Relaxed structures from a DFT study of SiH adsorbed on Rh(111) precovered with 7.9 CO per nm²

They can include metastable forms and reference structures, such as a clean host or a free molecule. Learned potentials proposed many of the starting structures, and made any amorphous part.

A slab (C8HO8Rh64Si), relaxed in rev-vdW-DF2 with the first 32 atoms held:
82
Lattice="10.7803 0 0 -5.3901 9.336 0 0 0 22.5" pbc="T T F"
Rh 0 1.556 6
Rh 2.695 1.556 6
Rh 5.39 1.556 6
Rh 8.085 1.556 6
Rh -1.347 3.89 6
Rh 1.347 3.89 6
Rh 4.043 3.89 6
Rh 6.738 3.89 6
Rh -2.695 6.224 6
Rh 0 6.224 6
Rh 2.695 6.224 6
Rh 5.39 6.224 6
Rh -4.043 8.558 6
Rh -1.348 8.558 6
Rh 1.348 8.558 6
Rh 4.043 8.558 6
Rh 1.347 0.778 8.2
Rh 4.043 0.778 8.2
Rh 6.738 0.778 8.2
Rh 9.433 0.778 8.2
Rh 0 3.112 8.2
Rh 2.695 3.112 8.2
Rh 5.39 3.112 8.2
Rh 8.085 3.112 8.2
Rh -1.347 5.446 8.2
Rh 1.347 5.446 8.2
Rh 4.043 5.446 8.2
Rh 6.738 5.446 8.2
Rh -2.695 7.78 8.2
Rh 0 7.78 8.2
Rh 2.695 7.78 8.2
Rh 5.39 7.78 8.2
Rh 8.08 -0.001 10.367
Rh -1.335 2.336 10.356
Rh 1.336 2.33 10.356
Rh 4.036 2.334 10.36
Rh 6.728 2.336 10.351
Rh -2.689 4.68 10.358
Rh -0.013 4.666 10.414
Rh 2.689 4.674 10.376
Rh 5.383 4.671 10.366
Rh -1.364 7.005 10.358
Rh 1.347 6.997 10.373
Rh 4.041 7.009 10.367
Rh 6.735 7.005 10.379
Rh -5.388 9.333 10.38
Rh -2.709 9.332 10.389
Rh -0.003 9.334 10.359
Rh 5.356 1.544 12.564
Rh 0 1.56 12.572
Rh 8.076 1.576 12.569
Rh 4.064 3.877 12.586
Rh 6.739 3.887 12.576
Rh -2.701 6.24 12.575
Rh 1.338 8.591 12.59
Rh 2.696 1.559 12.666
Rh -1.399 3.871 12.675
Rh 1.357 3.869 12.669
Rh 2.692 6.227 12.653
Rh 5.389 6.212 12.688
Rh -0.029 6.257 12.673
Rh -4.086 8.544 12.659
Rh -1.351 8.574 12.66
Rh 4.019 8.576 12.692
C 7.914 0.167 14.014
C 5.441 4.46 14.017
C 4.101 0.834 14.076
C 1.35 2.345 14.052
C -1.347 7.023 14.056
C 3.993 6.987 14.072
Si 1.335 5.456 14.332
C -1.817 3.642 14.47
C -4.145 8.521 14.513
O 7.855 0.199 15.194
O 1.221 2.257 15.228
O 5.43 4.394 15.197
O -1.491 6.96 15.232
O 4.192 0.884 15.25
O 4.025 7.002 15.256
O -2.005 3.537 15.601
O -4.16 8.517 15.66
H 1.329 5.454 15.825

A slab (C8HO8Rh64Si), relaxed in rev-vdW-DF2 with the first 32 atoms held:
82
Lattice="10.7803 0 0 -5.3901 9.336 0 0 0 22.5" pbc="T T F"
Rh 0 1.556 6
Rh 2.695 1.556 6
Rh 5.39 1.556 6
Rh 8.085 1.556 6
Rh -1.347 3.89 6
Rh 1.347 3.89 6
Rh 4.043 3.89 6
Rh 6.738 3.89 6
Rh -2.695 6.224 6
Rh 0 6.224 6
Rh 2.695 6.224 6
Rh 5.39 6.224 6
Rh -4.043 8.558 6
Rh -1.348 8.558 6
Rh 1.348 8.558 6
Rh 4.043 8.558 6
Rh 1.347 0.778 8.2
Rh 4.043 0.778 8.2
Rh 6.738 0.778 8.2
Rh 9.433 0.778 8.2
Rh 0 3.112 8.2
Rh 2.695 3.112 8.2
Rh 5.39 3.112 8.2
Rh 8.085 3.112 8.2
Rh -1.347 5.446 8.2
Rh 1.347 5.446 8.2
Rh 4.043 5.446 8.2
Rh 6.738 5.446 8.2
Rh -2.695 7.78 8.2
Rh 0 7.78 8.2
Rh 2.695 7.78 8.2
Rh 5.39 7.78 8.2
Rh 0 0.001 10.372
Rh 2.685 0.006 10.367
Rh 5.39 0.001 10.381
Rh 8.089 0.011 10.375
Rh -1.344 2.33 10.368
Rh 1.347 2.339 10.375
Rh 4.041 2.337 10.374
Rh 6.734 2.33 10.389
Rh -2.7 4.675 10.361
Rh -0.005 4.666 10.372
Rh 2.694 4.672 10.373
Rh 5.392 4.67 10.371
Rh -4.04 7.003 10.376
Rh -1.353 7.003 10.369
Rh 1.347 7.002 10.367
Rh 4.035 7.004 10.364
Rh 2.713 1.556 12.542
Rh -1.387 3.879 12.538
Rh 0.004 1.522 12.602
Rh 6.744 3.892 12.58
Rh -2.723 6.244 12.6
Rh 5.378 6.216 12.614
Rh 2.697 6.254 12.592
Rh -1.332 8.575 12.601
Rh 1.328 8.559 12.583
Rh 4.024 8.552 12.611
Rh 5.385 1.548 12.693
Rh 8.09 1.569 12.674
Rh 1.374 3.88 12.702
Rh 4.033 3.886 12.687
Rh -0.013 6.255 12.672
Rh -4.022 8.57 12.758
C 5.461 4.698 14.019
C 3.465 7.339 14.106
C 0.038 7.742 14.053
C 0.718 0.515 14.186
C 2.683 3.517 14.178
C -3.258 7.351 14.186
Si -0.149 4.618 14.293
C 5.212 1.523 14.533
C 8.306 1.628 14.512
O 5.573 4.719 15.197
O 0.047 7.868 15.231
O 2.712 3.37 15.345
O 3.491 7.309 15.28
O 0.711 0.639 15.353
O -3.177 7.267 15.352
O 5.121 1.526 15.678
O 8.431 1.659 15.656
H -0.134 4.636 15.788

A slab (C8HO8Rh64Si), relaxed in rev-vdW-DF2 with the first 32 atoms held:
82
Lattice="10.7803 0 0 -5.3901 9.336 0 0 0 22.5" pbc="T T F"
Rh 0 1.556 6
Rh 2.695 1.556 6
Rh 5.39 1.556 6
Rh 8.085 1.556 6
Rh -1.347 3.89 6
Rh 1.347 3.89 6
Rh 4.043 3.89 6
Rh 6.738 3.89 6
Rh -2.695 6.224 6
Rh 0 6.224 6
Rh 2.695 6.224 6
Rh 5.39 6.224 6
Rh -4.043 8.558 6
Rh -1.348 8.558 6
Rh 1.348 8.558 6
Rh 4.043 8.558 6
Rh 1.347 0.778 8.2
Rh 4.043 0.778 8.2
Rh 6.738 0.778 8.2
Rh 9.433 0.778 8.2
Rh 0 3.112 8.2
Rh 2.695 3.112 8.2
Rh 5.39 3.112 8.2
Rh 8.085 3.112 8.2
Rh -1.347 5.446 8.2
Rh 1.347 5.446 8.2
Rh 4.043 5.446 8.2
Rh 6.738 5.446 8.2
Rh -2.695 7.78 8.2
Rh 0 7.78 8.2
Rh 2.695 7.78 8.2
Rh 5.39 7.78 8.2
Rh 4.039 7.007 10.34
Rh 0.005 0.014 10.356
Rh 5.393 0.001 10.369
Rh 8.078 0.004 10.369
Rh 1.336 2.331 10.36
Rh 4.041 2.337 10.367
Rh 6.726 2.336 10.377
Rh 9.428 2.338 10.384
Rh -2.692 4.663 10.384
Rh -0.01 4.668 10.409
Rh 2.685 4.664 10.362
Rh 5.384 4.666 10.367
Rh -4.029 7.002 10.353
Rh -1.362 7.006 10.359
Rh 1.337 6.997 10.363
Rh -2.709 9.333 10.397
Rh 2.7 6.232 12.528
Rh 5.348 1.539 12.645
Rh 0.004 1.563 12.572
Rh 4.031 3.927 12.598
Rh -2.702 6.24 12.573
Rh 5.385 6.246 12.565
Rh 1.369 8.54 12.594
Rh 4.047 8.557 12.574
Rh 8.071 1.544 12.695
Rh 2.694 1.562 12.659
Rh -1.388 3.877 12.67
Rh 1.354 3.879 12.694
Rh 6.708 3.899 12.698
Rh -0.023 6.25 12.694
Rh -4.098 8.538 12.662
Rh -1.35 8.574 12.653
C 5.269 4.82 14.008
C 2.754 9.185 14.009
C 4.022 0.787 14.113
C 1.367 2.341 14.063
C 6.654 2.301 14.076
C -1.358 7.032 14.056
Si 1.474 5.545 14.315
C -1.488 3.829 14.518
C -4.415 8.367 14.484
O 1.236 2.228 15.235
O 5.187 4.876 15.188
O -1.519 6.982 15.229
O 2.755 9.085 15.188
O 4.015 0.779 15.289
O 6.662 2.303 15.254
O -4.57 8.278 15.619
O -1.519 3.816 15.667
H 1.482 5.555 15.81

A slab (C8HO8Rh64Si), relaxed in rev-vdW-DF2 with the first 32 atoms held:
82
Lattice="10.7803 0 0 -5.3901 9.336 0 0 0 22.5" pbc="T T F"
Rh 0 1.556 6
Rh 2.695 1.556 6
Rh 5.39 1.556 6
Rh 8.085 1.556 6
Rh -1.347 3.89 6
Rh 1.347 3.89 6
Rh 4.043 3.89 6
Rh 6.738 3.89 6
Rh -2.695 6.224 6
Rh 0 6.224 6
Rh 2.695 6.224 6
Rh 5.39 6.224 6
Rh -4.043 8.558 6
Rh -1.348 8.558 6
Rh 1.348 8.558 6
Rh 4.043 8.558 6
Rh 1.347 0.778 8.2
Rh 4.043 0.778 8.2
Rh 6.738 0.778 8.2
Rh 9.433 0.778 8.2
Rh 0 3.112 8.2
Rh 2.695 3.112 8.2
Rh 5.39 3.112 8.2
Rh 8.085 3.112 8.2
Rh -1.347 5.446 8.2
Rh 1.347 5.446 8.2
Rh 4.043 5.446 8.2
Rh 6.738 5.446 8.2
Rh -2.695 7.78 8.2
Rh 0 7.78 8.2
Rh 2.695 7.78 8.2
Rh 5.39 7.78 8.2
Rh 8.076 0.001 10.365
Rh -1.342 2.334 10.364
Rh 1.335 2.332 10.356
Rh 4.036 2.333 10.365
Rh 6.732 2.337 10.361
Rh -2.694 4.674 10.365
Rh -0.015 4.664 10.415
Rh 2.687 4.671 10.376
Rh 5.382 4.664 10.366
Rh -4.04 7.01 10.372
Rh -1.361 7.003 10.358
Rh 1.343 6.996 10.376
Rh 4.042 7.009 10.355
Rh -5.381 9.335 10.376
Rh -2.703 9.334 10.386
Rh -0.003 9.335 10.366
Rh -0.014 1.55 12.576
Rh 5.35 1.54 12.59
Rh 8.08 1.548 12.607
Rh 4.068 3.883 12.606
Rh 6.717 3.901 12.616
Rh -2.719 6.232 12.576
Rh 2.699 6.227 12.643
Rh 5.39 6.228 12.602
Rh 1.351 8.589 12.602
Rh 4.036 8.566 12.612
Rh 2.687 1.555 12.661
Rh -1.409 3.864 12.651
Rh 1.352 3.868 12.663
Rh -0.033 6.25 12.667
Rh -4.081 8.546 12.673
Rh -1.358 8.568 12.661
C 1.348 2.353 14.048
C 4.026 6.995 14.008
C 7.503 0.355 14.108
C 4.069 0.806 14.081
C 5.402 3.975 14.118
C -1.34 7.013 14.052
Si 1.344 5.461 14.325
C -1.867 3.609 14.437
C -4.116 8.534 14.524
O 1.214 2.263 15.223
O -1.491 6.942 15.226
O 4.102 7.032 15.193
O 7.525 0.324 15.282
O 4.149 0.855 15.256
O 5.374 4.002 15.292
O 8.727 3.504 15.57
O -4.117 8.537 15.671
H 1.341 5.461 15.818

A slab (C8HO8Rh64Si), relaxed in rev-vdW-DF2 with the first 32 atoms held:
82
Lattice="10.7803 0 0 -5.3901 9.336 0 0 0 22.5" pbc="T T F"
Rh 0 1.556 6
Rh 2.695 1.556 6
Rh 5.39 1.556 6
Rh 8.085 1.556 6
Rh -1.347 3.89 6
Rh 1.347 3.89 6
Rh 4.043 3.89 6
Rh 6.738 3.89 6
Rh -2.695 6.224 6
Rh 0 6.224 6
Rh 2.695 6.224 6
Rh 5.39 6.224 6
Rh -4.043 8.558 6
Rh -1.348 8.558 6
Rh 1.348 8.558 6
Rh 4.043 8.558 6
Rh 1.347 0.778 8.2
Rh 4.043 0.778 8.2
Rh 6.738 0.778 8.2
Rh 9.433 0.778 8.2
Rh 0 3.112 8.2
Rh 2.695 3.112 8.2
Rh 5.39 3.112 8.2
Rh 8.085 3.112 8.2
Rh -1.347 5.446 8.2
Rh 1.347 5.446 8.2
Rh 4.043 5.446 8.2
Rh 6.738 5.446 8.2
Rh -2.695 7.78 8.2
Rh 0 7.78 8.2
Rh 2.695 7.78 8.2
Rh 5.39 7.78 8.2
Rh 1.338 2.339 10.373
Rh 4.04 2.341 10.367
Rh 6.728 2.325 10.366
Rh 9.427 2.341 10.366
Rh -2.693 4.667 10.372
Rh -0.01 4.668 10.367
Rh 2.704 4.665 10.364
Rh 5.387 4.67 10.374
Rh -1.345 7.014 10.366
Rh 1.344 7.01 10.384
Rh 4.021 7.014 10.367
Rh 6.734 7.003 10.374
Rh -5.383 9.329 10.364
Rh -2.703 9.334 10.367
Rh 0.003 9.334 10.379
Rh 2.686 9.335 10.383
Rh -1.356 3.894 12.509
Rh 4.035 3.895 12.507
Rh -4.052 8.561 12.506
Rh 5.366 1.564 12.65
Rh 2.688 6.206 12.647
Rh 4.054 8.572 12.646
Rh -0.009 1.553 12.66
Rh 2.692 1.557 12.677
Rh 8.099 1.562 12.668
Rh 1.345 3.898 12.66
Rh 6.736 3.867 12.677
Rh -2.678 6.234 12.676
Rh 0.001 6.208 12.669
Rh 5.36 6.24 12.692
Rh -1.368 8.573 12.65
Rh 1.341 8.56 12.655
C 3.959 0.818 14.128
C 9.47 0.864 14.128
C 1.348 2.331 14.097
C 6.74 2.372 14.091
C 1.283 5.365 14.129
C -1.382 6.975 14.091
C 4.062 6.987 14.09
Si 6.73 5.449 14.348
C 1.331 8.562 14.51
O 3.998 0.797 15.302
O 9.457 0.824 15.302
O 1.335 2.339 15.274
O 6.724 2.328 15.273
O 1.313 5.397 15.303
O -1.353 7.012 15.274
O 4.007 7.02 15.272
O 1.328 8.553 15.656
H 6.739 5.448 15.84
